Relaxed crystal structures

Ag2Hf(PO4)2 (P-3), relaxed in r2SCANh:
{"group": "P-3", "cell": {"a": 5.019, "c": 8.414}, "sites": [["Ag", "2d", "1/3", "2/3", 0.3488], ["Hf", "1a", 0, 0, 0], ["P", "2d", "1/3", "2/3", 0.7906], ["O", "2d", "1/3", "2/3", 0.6128], ["O", "6g", 0.0661, 0.3617, 0.8558]]}

Ag8Hf4NbO4(PO4)7 (P1), relaxed in r2SCANh:
{"group": "P1", "cell": {"a": 9.614, "b": 10.431, "c": 9.805, "alpha": 107.99, "beta": 63.39, "gamma": 76.81}, "sites": [["Ag", "1a", 0.5077, 0.8333, 0.8411], ["Ag", "1a", 0.525, 0.6178, 0.1278], ["Ag", "1a", 0.0559, 0.8411, 0.3974], ["Ag", "1a", 1.0836, 0.6258, 0.6432], ["Ag", "1a", 0.5184, 0.348, 0.8663], ["Ag", "1a", 0.5318, 0.1384, 0.1357], ["Ag", "1a", 0.0595, 0.3371, 0.4045], ["Ag", "1a", 1.0767, 0.1192, 0.6463], ["Hf", "1a", 0.0293, -0.0102, -0.006], ["Hf", "1a", 0.5737, -0.0158, 0.5393], ["Hf", "1a", 0.0181, 0.4796, -0.0081], ["Hf", "1a", 0.5674, 0.4769, 0.5221], ["Nb", "1a", 0.7432, 0.817, 0.067], ["P", "1a", 0.2672, 0.6734, 0.9647], ["P", "1a", 0.3222, 0.7945, 0.5568], ["P", "1a", 0.8434, 0.6446, 0.4413], ["P", "1a", 0.7548, 0.3103, 0.0745], ["P", "1a", 0.2785, 0.1888, 0.9765], ["P", "1a", 0.3144, 0.28, 0.5588], ["P", "1a", 0.8444, 0.1504, 0.4409], ["O", "1a", 0.5842, 0.8778, 1.0248], ["O", "1a", 0.2956, 0.6912, 0.1068], ["O", "1a", 0.6657, 0.9334, 0.2921], ["O", "1a", 0.4316, 0.5463, 0.7894], ["O", "1a", 0.8021, 0.618, 0.0236], ["O", "1a", 0.2319, 0.8177, 0.9463], ["O", "1a", 0.9361, 0.8386, 0.927], ["O", "1a", 0.1125, 0.6369, 0.001], ["O", "1a", 0.2882, 0.7712, 0.4176], ["O", "1a", 0.9795, 0.595, 0.4752], ["O", "1a", 0.1648, 0.9285, 0.7299], ["O", "1a", 0.9097, 0.5576, 0.2507], ["O", "1a", 0.3572, 0.6523, 0.58], ["O", "1a", 0.7836, 0.8136, 0.4931], ["O", "1a", 0.4781, 0.8296, 0.5138], ["O", "1a", 0.6848, 0.6202, 0.5503], ["O", "1a", 0.6227, 0.3517, 1.0337], ["O", "1a", 0.3063, 0.2326, 0.1192], ["O", "1a", 0.6811, 0.411, 0.2653], ["O", "1a", 0.445, 0.0592, 0.8056], ["O", "1a", 0.8104, 0.1461, 0.0403], ["O", "1a", 0.2322, 0.3231, 0.9434], ["O", "1a", 0.9198, 0.3223, 0.9588], ["O", "1a", 0.1343, 0.1367, 0.0201], ["O", "1a", 0.2852, 0.2288, 0.4171], ["O", "1a", 0.9867, 0.1095, 0.4691], ["O", "1a", 0.1485, 0.4128, 0.7261], ["O", "1a", 0.9087, 0.0551, 0.2523], ["O", "1a", 0.3601, 0.1519, 0.6007], ["O", "1a", 0.775, 0.3174, 0.4862], ["O", "1a", 0.4598, 0.3313, 0.5061], ["O", "1a", 0.6915, 0.1265, 0.5608]]}

NaAg7Hf4(PO4)8 (P1), relaxed in r2SCANh:
{"group": "P1", "cell": {"a": 9.679, "b": 10.198, "c": 9.798, "alpha": 106.1, "beta": 62.04, "gamma": 75.92}, "sites": [["Na", "1a", 0.5163, 0.8344, 0.8771], ["Ag", "1a", 0.5232, 0.6484, 0.1348], ["Ag", "1a", -0.0158, 0.8502, 0.3452], ["Ag", "1a", 0.9754, 0.6603, 0.6443], ["Ag", "1a", 0.5167, 0.346, 0.8638], ["Ag", "1a", 0.5118, 0.1534, 0.1555], ["Ag", "1a", -0.0204, 0.3463, 0.3653], ["Ag", "1a", 0.9923, 0.1537, 0.6173], ["Hf", "1a", 0.0154, -0.0017, 0.0071], ["Hf", "1a", 0.4806, 0.0025, 0.4954], ["Hf", "1a", 0.0278, 0.4934, 0.0199], ["Hf", "1a", 0.4743, 0.5062, 0.4818], ["P", "1a", 0.7632, 0.8084, 0.0567], ["P", "1a", 0.2969, 0.6644, 0.9237], ["P", "1a", 0.2053, 0.8413, 0.562], ["P", "1a", 0.7389, 0.6877, 0.4579], ["P", "1a", 0.7607, 0.3149, 0.0437], ["P", "1a", 0.2932, 0.156, 0.9415], ["P", "1a", 0.2041, 0.3379, 0.5764], ["P", "1a", 0.7332, 0.1921, 0.4464], ["O", "1a", 0.7043, 0.7765, 0.9398], ["O", "1a", 0.437, 0.6288, -0.0451], ["O", "1a", 0.6149, 0.9476, 0.2339], ["O", "1a", 0.3687, 0.5616, 0.7358], ["O", "1a", 0.8135, 0.6699, 0.0887], ["O", "1a", 0.2309, 0.8314, 0.9568], ["O", "1a", 0.9214, 0.8425, 0.9771], ["O", "1a", 0.1414, 0.6411, 0.0457], ["O", "1a", 0.0787, 0.8838, 0.5154], ["O", "1a", 0.7605, 0.7111, 0.6029], ["O", "1a", 0.1252, 0.9455, 0.7524], ["O", "1a", 0.9063, 0.5567, 0.2847], ["O", "1a", 0.2571, 0.6752, 0.5344], ["O", "1a", 0.7009, 0.8335, 0.4344], ["O", "1a", 0.373, 0.8549, 0.4477], ["O", "1a", 0.5855, 0.6486, 0.4959], ["O", "1a", 0.7348, 0.2965, 0.9014], ["O", "1a", 0.4194, 0.103, -0.0149], ["O", "1a", 0.5941, 0.4457, 0.2176], ["O", "1a", 0.3706, 0.0553, 0.7506], ["O", "1a", 0.7966, 0.1681, 0.0653], ["O", "1a", 0.2445, 0.3232, 0.9721], ["O", "1a", 0.915, 0.3522, 1.0059], ["O", "1a", 0.122, 0.1464, 0.0556], ["O", "1a", 0.0646, 0.3831, 0.5459], ["O", "1a", 0.7837, 0.2279, 0.5706], ["O", "1a", 0.1359, 0.435, 0.7647], ["O", "1a", 0.8842, 0.0522, 0.2707], ["O", "1a", 0.2679, 0.169, 0.5382], ["O", "1a", 0.6901, 0.3288, 0.4099], ["O", "1a", 0.3631, 0.3577, 0.4543], ["O", "1a", 0.574, 0.1594, 0.5237]]}

Ag2Hf(PO4)2 (P-1), no spin, relaxed in r2SCANh:
{"group": "P-1", "cell": {"a": 5.113, "b": 8.621, "c": 9.521, "alpha": 115.79, "beta": 102.74, "gamma": 90.52}, "sites": [["Ag", "2i", 0.0956, 0.2399, 0.0911], ["Ag", "2i", 0.3962, 0.2207, 0.8398], ["Hf", "2i", 0.2363, 0.7254, 0.4624], ["P", "2i", 0.1595, 0.0228, 0.315], ["P", "2i", 0.3445, 0.542, 0.7307], ["O", "2i", 0.1013, 0.9426, 0.6241], ["O", "2i", 0.1095, 0.9922, 0.1432], ["O", "2i", 0.1516, 0.3793, 0.6872], ["O", "2i", 0.2315, 0.6144, 0.6113], ["O", "2i", 0.2604, 0.8608, 0.3298], ["O", "2i", 0.368, 0.6744, 0.9023], ["O", "2i", 0.3731, 0.1792, 0.4231], ["O", "2i", 0.374, 0.5143, 0.2909]]}

Ag8Hf3Sn(PO4)8 (P-1), relaxed in r2SCANh:
{"group": "P-1", "cell": {"a": 9.807, "b": 9.807, "c": 9.968, "alpha": 104.67, "beta": 104.77, "gamma": 118.92}, "sites": [["Ag", "2i", 0.0085, 0.6558, 0.6664], ["Ag", "2i", 0.0083, 0.6581, 0.1671], ["Ag", "2i", 0.4889, 0.8416, 0.3339], ["Ag", "2i", 0.4903, 0.8413, 0.8314], ["Hf", "1a", 0, 0, 0], ["Hf", "1b", 0, 0, 0.5], ["Hf", "1e", 0.5, 0.5, 0], ["Sn", "1h", 0.5, 0.5, 0.5], ["P", "2i", 0.2312, 0.4393, 0.1705], ["P", "2i", 0.232, 0.4387, 0.6643], ["P", "2i", 0.2714, 0.062, 0.8335], ["P", "2i", 0.2742, 0.0675, 0.3355], ["O", "2i", 0.1038, 0.9596, 0.8512], ["O", "2i", 0.1065, 0.9613, 0.3525], ["O", "2i", 0.1081, 0.2543, 0.0341], ["O", "2i", 0.1117, 0.2531, 0.5304], ["O", "2i", 0.1438, 0.5277, 0.6622], ["O", "2i", 0.1443, 0.53, 0.1722], ["O", "2i", 0.2211, 0.0766, 0.6805], ["O", "2i", 0.2225, 0.0816, 0.1827], ["O", "2i", 0.2784, 0.4226, 0.3232], ["O", "2i", 0.2798, 0.4248, 0.8182], ["O", "2i", 0.3602, 0.9738, 0.8342], ["O", "2i", 0.3654, 0.9814, 0.3358], ["O", "2i", 0.3915, 0.2475, 0.9684], ["O", "2i", 0.3944, 0.2519, 0.4733], ["O", "2i", 0.3977, 0.5403, 0.1511], ["O", "2i", 0.4021, 0.5443, 0.6501]]}

Ag8Hf4SbO4(PO4)7 (P1), relaxed in r2SCANh:
{"group": "P1", "cell": {"a": 9.481, "b": 10.516, "c": 9.712, "alpha": 108.5, "beta": 64.43, "gamma": 77.48}, "sites": [["Ag", "1a", 0.5077, 0.8333, 0.8411], ["Ag", "1a", 0.5252, 0.5869, 0.0691], ["Ag", "1a", 0.0571, 0.8089, 0.3792], ["Ag", "1a", 1.0628, 0.6062, 0.6533], ["Ag", "1a", 0.5027, 0.3331, 0.838], ["Ag", "1a", 0.5163, 0.1327, 0.0963], ["Ag", "1a", 0.0604, 0.3577, 0.3937], ["Ag", "1a", 1.3116, -0.0308, 0.2616], ["Hf", "1a", 0.0067, -0.0355, -0.0544], ["Hf", "1a", 0.556, -0.0335, 0.518], ["Hf", "1a", 0.0135, 0.4694, -0.0231], ["Hf", "1a", 0.5676, 0.467, 0.5045], ["Sb", "1a", 0.86, 1.1312, 0.4182], ["P", "1a", 0.2644, 0.6744, 0.9385], ["P", "1a", 0.3085, 0.7635, 0.5248], ["P", "1a", 0.8315, 0.6422, 0.4271], ["P", "1a", 0.7398, 0.3004, 0.0544], ["P", "1a", 0.2604, 0.1579, 0.9459], ["P", "1a", 0.3147, 0.2701, 0.5411], ["P", "1a", 0.7316, -0.2048, 0.0656], ["O", "1a", 0.5858, 0.8307, 1.0359], ["O", "1a", 0.2919, 0.7293, 0.0844], ["O", "1a", 0.6648, 0.8857, 0.2565], ["O", "1a", 0.4334, 0.5469, 0.7746], ["O", "1a", 0.8074, 0.6294, 0.0117], ["O", "1a", 0.2167, 0.799, 0.8949], ["O", "1a", 0.8749, 0.8287, 0.9502], ["O", "1a", 0.1244, 0.6161, -0.0144], ["O", "1a", 0.3152, 0.7395, 0.361], ["O", "1a", 0.9683, 0.6056, 0.4672], ["O", "1a", 0.1226, 0.8594, 0.6806], ["O", "1a", 0.9003, 0.5463, 0.237], ["O", "1a", 0.365, 0.6165, 0.5309], ["O", "1a", 0.7724, 0.8061, 0.4688], ["O", "1a", 0.4274, 0.837, 0.5417], ["O", "1a", 0.6728, 0.6215, 0.5401], ["O", "1a", 0.5957, 0.3491, 1.0266], ["O", "1a", 0.2616, 0.1754, 0.1059], ["O", "1a", 0.6781, 0.3764, 0.2459], ["O", "1a", 0.4414, 0.0455, 0.787], ["O", "1a", 0.7988, 0.1321, -0.0069], ["O", "1a", 0.2199, 0.3056, 0.9379], ["O", "1a", 0.8893, 0.3356, 0.9564], ["O", "1a", 0.1292, 0.0993, -0.063], ["O", "1a", 0.2926, 0.2379, 0.3904], ["O", "1a", 1.0324, 0.0642, 0.4517], ["O", "1a", 0.1483, 0.3958, 0.7089], ["O", "1a", 0.9099, 0.0314, 0.1968], ["O", "1a", 0.3574, 0.1319, 0.5637], ["O", "1a", 0.783, 0.3331, 0.4814], ["O", "1a", 0.4625, 0.3188, 0.5093], ["O", "1a", 0.6668, 0.1107, 0.5631]]}

Ag8MnHf4O4(PO4)7 (P1), relaxed in r2SCAN:
{"group": "P1", "cell": {"a": 9.768, "b": 10.018, "c": 9.638, "alpha": 106.6, "beta": 62.72, "gamma": 77.82}, "sites": [["Ag", "1a", 0.5077, 0.8333, 0.8411], ["Ag", "1a", 0.5094, 0.6024, 0.1692], ["Ag", "1a", 0.0356, 0.8438, 0.4029], ["Ag", "1a", 0.9849, 0.5833, 0.6148], ["Ag", "1a", 0.5339, 0.3404, 0.9018], ["Ag", "1a", 0.4822, 0.0949, 0.1382], ["Ag", "1a", 0.0083, 0.3246, 0.3518], ["Ag", "1a", 0.9984, 0.1033, 0.6833], ["Hf", "1a", 0.0227, -0.036, 0.0401], ["Hf", "1a", 0.4897, -0.0331, 0.488], ["Hf", "1a", -0.0058, 0.4651, -0.0058], ["Hf", "1a", 0.5203, 0.4662, 0.5423], ["Mn", "1a", 0.7367, 0.7864, 0.0404], ["P", "1a", 0.2732, 0.6381, 0.9835], ["P", "1a", 0.2325, 0.7821, 0.6045], ["P", "1a", 0.778, 0.6537, 0.4288], ["P", "1a", 0.7368, 0.278, 0.1056], ["P", "1a", 0.2829, 0.1495, 0.9275], ["P", "1a", 0.2364, 0.2977, 0.5563], ["P", "1a", 0.7719, 0.1367, 0.4812], ["O", "1a", 0.7124, 0.7614, 0.8793], ["O", "1a", 0.3015, 0.6456, 0.127], ["O", "1a", 0.5618, 0.9294, 0.2358], ["O", "1a", 0.4321, 0.5156, 0.8043], ["O", "1a", 0.7686, 0.6211, 0.0638], ["O", "1a", 0.2381, 0.7944, 0.9769], ["O", "1a", 0.9058, 0.8259, 1.0063], ["O", "1a", 0.1212, 0.5992, 0.0137], ["O", "1a", 0.1342, 0.7339, 0.5318], ["O", "1a", 0.8682, 0.7092, 0.5089], ["O", "1a", 0.1178, 0.9256, 0.7829], ["O", "1a", 0.8999, 0.5091, 0.2526], ["O", "1a", 0.3197, 0.6525, 0.629], ["O", "1a", 0.691, 0.7795, 0.3997], ["O", "1a", 0.3667, 0.822, 0.4783], ["O", "1a", 0.644, 0.6111, 0.5522], ["O", "1a", 0.641, 0.2348, 1.0269], ["O", "1a", 0.3843, 0.1881, 0.0006], ["O", "1a", 0.6206, 0.421, 0.2836], ["O", "1a", 0.3954, 0.0076, 0.7475], ["O", "1a", 0.8144, 0.1457, 0.1329], ["O", "1a", 0.2025, 0.2839, 0.9053], ["O", "1a", 0.8805, 0.3116, 0.9818], ["O", "1a", 0.1428, 0.1129, 0.0521], ["O", "1a", 0.2052, 0.2928, 0.4149], ["O", "1a", 0.7995, 0.1451, 0.6253], ["O", "1a", 0.0788, 0.4201, 0.7356], ["O", "1a", 0.9325, 0.0149, 0.3027], ["O", "1a", 0.2714, 0.1417, 0.5626], ["O", "1a", 0.7353, 0.2934, 0.4758], ["O", "1a", 0.3892, 0.3363, 0.5246], ["O", "1a", 0.6218, 0.0955, 0.5081]]}

LiAg7Hf4(PO4)8 (P1), relaxed in r2SCANh:
{"group": "P1", "cell": {"a": 9.692, "b": 10.115, "c": 9.615, "alpha": 105.52, "beta": 63.09, "gamma": 75.26}, "sites": [["Li", "1a", 0.5644, 0.8074, 0.882], ["Ag", "1a", 0.5009, 0.6468, 0.1373], ["Ag", "1a", -0.0074, 0.8422, 0.3298], ["Ag", "1a", 0.9844, 0.6587, 0.6545], ["Ag", "1a", 0.527, 0.3263, 0.8515], ["Ag", "1a", 0.5069, 0.1575, 0.1681], ["Ag", "1a", -0.0107, 0.3351, 0.3768], ["Ag", "1a", 0.997, 0.1521, 0.6316], ["Hf", "1a", 0, 0.0011, -0.0021], ["Hf", "1a", 0.4902, -0.0033, 0.5042], ["Hf", "1a", 0.0455, 0.4904, 0.0377], ["Hf", "1a", 0.4823, 0.5044, 0.4862], ["P", "1a", 0.7635, 0.807, 0.0645], ["P", "1a", 0.3057, 0.6659, 0.919], ["P", "1a", 0.2166, 0.8386, 0.5558], ["P", "1a", 0.7479, 0.6847, 0.4768], ["P", "1a", 0.7522, 0.3369, 0.0499], ["P", "1a", 0.296, 0.135, 0.9538], ["P", "1a", 0.213, 0.3359, 0.5912], ["P", "1a", 0.7458, 0.1798, 0.4353], ["O", "1a", 0.6899, 0.7398, 0.9729], ["O", "1a", 0.4204, 0.7068, -0.0312], ["O", "1a", 0.6195, 0.9437, 0.2434], ["O", "1a", 0.4087, 0.5378, 0.7327], ["O", "1a", 0.8695, 0.6878, 0.0917], ["O", "1a", 0.1865, 0.8064, 0.9302], ["O", "1a", 0.8788, 0.8688, 0.9566], ["O", "1a", 0.1956, 0.608, 0.0411], ["O", "1a", 0.116, 0.8614, 0.476], ["O", "1a", 0.7527, 0.7117, 0.6356], ["O", "1a", 0.1123, 0.9639, 0.7444], ["O", "1a", 0.9236, 0.5601, 0.3087], ["O", "1a", 0.2592, 0.6808, 0.5577], ["O", "1a", 0.7077, 0.8318, 0.453], ["O", "1a", 0.3878, 0.8479, 0.4545], ["O", "1a", 0.6083, 0.6333, 0.492], ["O", "1a", 0.7325, 0.3324, 0.9019], ["O", "1a", 0.4185, 0.069, -0.0004], ["O", "1a", 0.5809, 0.4573, 0.2242], ["O", "1a", 0.3745, 0.0459, 0.7593], ["O", "1a", 0.7892, 0.1817, 0.0558], ["O", "1a", 0.2519, 0.3058, 0.9944], ["O", "1a", 0.8988, 0.3783, 1.0343], ["O", "1a", 0.1222, 0.1287, 0.057], ["O", "1a", 0.0659, 0.3883, 0.5707], ["O", "1a", 0.8229, 0.2129, 0.5378], ["O", "1a", 0.1583, 0.4237, 0.7783], ["O", "1a", 0.8768, 0.0369, 0.2579], ["O", "1a", 0.279, 0.1642, 0.5447], ["O", "1a", 0.6943, 0.3152, 0.3967], ["O", "1a", 0.3652, 0.3592, 0.466], ["O", "1a", 0.5873, 0.1543, 0.5391]]}

Ag8Hf4TaO4(PO4)7 (P1), relaxed in r2SCANh:
{"group": "P1", "cell": {"a": 9.605, "b": 10.467, "c": 9.857, "alpha": 108.4, "beta": 63.27, "gamma": 77.14}, "sites": [["Ag", "1a", 0.5077, 0.8333, 0.8411], ["Ag", "1a", 0.512, 0.6157, 0.1427], ["Ag", "1a", 0.0496, 0.8522, 0.4076], ["Ag", "1a", 1.0111, 0.7113, 0.6604], ["Ag", "1a", 0.5101, 0.3523, 0.8812], ["Ag", "1a", 0.5321, 0.1336, 0.1334], ["Ag", "1a", 0.0628, 0.3376, 0.3984], ["Ag", "1a", 1.0706, 0.1214, 0.6587], ["Hf", "1a", 0.0288, -0.0075, 0.0038], ["Hf", "1a", 0.5693, -0.0155, 0.537], ["Hf", "1a", 0.0141, 0.478, -0.0111], ["Hf", "1a", 0.5625, 0.4778, 0.5329], ["Ta", "1a", 0.7445, 0.8142, 0.0649], ["P", "1a", 0.2622, 0.6743, 0.9736], ["P", "1a", 0.3208, 0.7929, 0.5655], ["P", "1a", 0.839, 0.6458, 0.4368], ["P", "1a", 0.7495, 0.3089, 0.0851], ["P", "1a", 0.2766, 0.1896, 0.9749], ["P", "1a", 0.3091, 0.2799, 0.5592], ["P", "1a", 0.8385, 0.1537, 0.4515], ["O", "1a", 0.5809, 0.8759, 1.0275], ["O", "1a", 0.2836, 0.6918, 0.1196], ["O", "1a", 0.6716, 0.931, 0.2878], ["O", "1a", 0.4318, 0.5499, 0.8008], ["O", "1a", 0.7963, 0.6179, 0.0247], ["O", "1a", 0.2262, 0.8201, 0.9599], ["O", "1a", 0.9366, 0.8403, 0.9259], ["O", "1a", 0.111, 0.6343, -0.0003], ["O", "1a", 0.2696, 0.7609, 0.4386], ["O", "1a", 0.9844, 0.5931, 0.4591], ["O", "1a", 0.1706, 0.9317, 0.7399], ["O", "1a", 0.8999, 0.5596, 0.249], ["O", "1a", 0.3621, 0.6575, 0.5952], ["O", "1a", 0.7783, 0.8149, 0.4931], ["O", "1a", 0.4783, 0.8268, 0.4997], ["O", "1a", 0.6846, 0.6208, 0.5518], ["O", "1a", 0.6154, 0.3498, 1.0471], ["O", "1a", 0.3152, 0.236, 0.1089], ["O", "1a", 0.6774, 0.4076, 0.2754], ["O", "1a", 0.4362, 0.055, 0.802], ["O", "1a", 0.8095, 0.1439, 0.0465], ["O", "1a", 0.2281, 0.3205, 0.9395], ["O", "1a", 0.9124, 0.3227, 0.968], ["O", "1a", 0.1281, 0.1423, 0.0336], ["O", "1a", 0.2875, 0.2329, 0.4122], ["O", "1a", 0.9782, 0.1113, 0.4829], ["O", "1a", 0.1387, 0.4035, 0.7275], ["O", "1a", 0.9067, 0.059, 0.2615], ["O", "1a", 0.3579, 0.1461, 0.5913], ["O", "1a", 0.7721, 0.3201, 0.4977], ["O", "1a", 0.4507, 0.336, 0.521], ["O", "1a", 0.6837, 0.129, 0.5667]]}

Ag8Hf4(AsO4)(PO4)7 (P1), relaxed in r2SCANh:
{"group": "P1", "cell": {"a": 9.882, "b": 10.289, "c": 9.531, "alpha": 102.82, "beta": 62.09, "gamma": 72.64}, "sites": [["Ag", "1a", 0.5077, 0.8333, 0.8411], ["Ag", "1a", 0.5249, 0.6737, 0.0788], ["Ag", "1a", 0.0473, 0.8283, 0.3819], ["Ag", "1a", 1.0788, 0.6603, 0.5991], ["Ag", "1a", 0.5109, 0.3409, 0.8456], ["Ag", "1a", 0.5236, 0.1895, 0.0822], ["Ag", "1a", 0.048, 0.3257, 0.3819], ["Ag", "1a", 1.0723, 0.1628, 0.609], ["Hf", "1a", 0.0179, 0.008, -0.0351], ["Hf", "1a", 0.5644, -0.0016, 0.4972], ["Hf", "1a", 0.0125, 0.5064, -0.0342], ["Hf", "1a", 0.5638, 0.4961, 0.4935], ["As", "1a", 0.7437, 0.8535, 0.0361], ["P", "1a", 0.2621, 0.6828, 0.9388], ["P", "1a", 0.316, 0.8216, 0.5205], ["P", "1a", 0.8317, 0.6533, 0.418], ["P", "1a", 0.7482, 0.3481, 0.0418], ["P", "1a", 0.2649, 0.1874, 0.9395], ["P", "1a", 0.3118, 0.3198, 0.5237], ["P", "1a", 0.8334, 0.1543, 0.4176], ["O", "1a", 0.5945, 0.9207, 1.0008], ["O", "1a", 0.2902, 0.6893, 0.0815], ["O", "1a", 0.6765, 0.9533, 0.2409], ["O", "1a", 0.4257, 0.5533, 0.7622], ["O", "1a", 0.7963, 0.6715, 0.0024], ["O", "1a", 0.2301, 0.8306, 0.9146], ["O", "1a", 0.9243, 0.863, 0.9005], ["O", "1a", 0.1056, 0.6561, -0.0175], ["O", "1a", 0.2826, 0.8117, 0.3811], ["O", "1a", 0.9646, 0.5969, 0.4559], ["O", "1a", 0.1569, 0.9532, 0.6974], ["O", "1a", 0.9023, 0.5642, 0.2263], ["O", "1a", 0.351, 0.6745, 0.5464], ["O", "1a", 0.7743, 0.8222, 0.4571], ["O", "1a", 0.4729, 0.8493, 0.4704], ["O", "1a", 0.6699, 0.6366, 0.5354], ["O", "1a", 0.6142, 0.4014, 1.0041], ["O", "1a", 0.2906, 0.2031, 0.0839], ["O", "1a", 0.6766, 0.4401, 0.2332], ["O", "1a", 0.4288, 0.0563, 0.7647], ["O", "1a", 0.8055, 0.1801, 0.0062], ["O", "1a", 0.2291, 0.3329, 0.9106], ["O", "1a", 0.9094, 0.3638, 0.9225], ["O", "1a", 0.1117, 0.1552, -0.0156], ["O", "1a", 0.2827, 0.3078, 0.3814], ["O", "1a", 0.9659, 0.1001, 0.4566], ["O", "1a", 0.1484, 0.4506, 0.6987], ["O", "1a", 0.9065, 0.064, 0.2255], ["O", "1a", 0.3477, 0.1738, 0.5513], ["O", "1a", 0.7737, 0.3233, 0.4561], ["O", "1a", 0.466, 0.3513, 0.4772], ["O", "1a", 0.6724, 0.1374, 0.5359]]}

Ag8Hf3Zr(PO4)8 (P-1), relaxed in r2SCANh:
{"group": "P-1", "cell": {"a": 9.8, "b": 9.8, "c": 10.047, "alpha": 104.85, "beta": 104.86, "gamma": 118.32}, "sites": [["Ag", "2i", 0.0076, 0.6584, 0.1668], ["Ag", "2i", 0.0081, 0.6597, 0.6667], ["Ag", "2i", 0.4922, 0.8405, 0.3332], ["Ag", "2i", 0.4929, 0.8414, 0.8334], ["Hf", "1a", 0, 0, 0], ["Hf", "1b", 0, 0, 0.5], ["Hf", "1e", 0.5, 0.5, 0], ["Zr", "1h", 0.5, 0.5, 0.5], ["P", "2i", 0.2281, 0.4375, 0.1657], ["P", "2i", 0.2278, 0.4377, 0.6671], ["P", "2i", 0.2706, 0.0607, 0.3329], ["P", "2i", 0.2715, 0.0618, 0.8333], ["O", "2i", 0.1048, 0.9604, 0.3522], ["O", "2i", 0.1058, 0.9613, 0.8528], ["O", "2i", 0.1086, 0.2525, 0.0325], ["O", "2i", 0.1096, 0.253, 0.5334], ["O", "2i", 0.1368, 0.5245, 0.6667], ["O", "2i", 0.1399, 0.5269, 0.1643], ["O", "2i", 0.2195, 0.0749, 0.6807], ["O", "2i", 0.2195, 0.0758, 0.1813], ["O", "2i", 0.2784, 0.424, 0.3184], ["O", "2i", 0.28, 0.4243, 0.8195], ["O", "2i", 0.3584, 0.9707, 0.3314], ["O", "2i", 0.3601, 0.9726, 0.8331], ["O", "2i", 0.3914, 0.2454, 0.4671], ["O", "2i", 0.3918, 0.247, 0.9664], ["O", "2i", 0.3939, 0.5402, 0.6485], ["O", "2i", 0.3951, 0.538, 0.148]]}

Ag2Hf(PO4)2 (P-3), no spin, relaxed in r2SCANh:
{"group": "P-3", "cell": {"a": 8.926, "c": 8.152}, "sites": [["Ag", "6g", 0.009, 0.3611, 0.3778], ["Hf", "1a", 0, 0, 0], ["Hf", "2d", "1/3", "2/3", 0.0638], ["P", "6g", 0.0308, 0.3482, 0.7956], ["O", "6g", 0.0418, 0.8393, 0.1496], ["O", "6g", 0.1236, 0.3837, 0.6325], ["O", "6g", 0.1257, 0.6217, 0.2207], ["O", "6g", 0.1544, 0.4696, 0.9274]]}
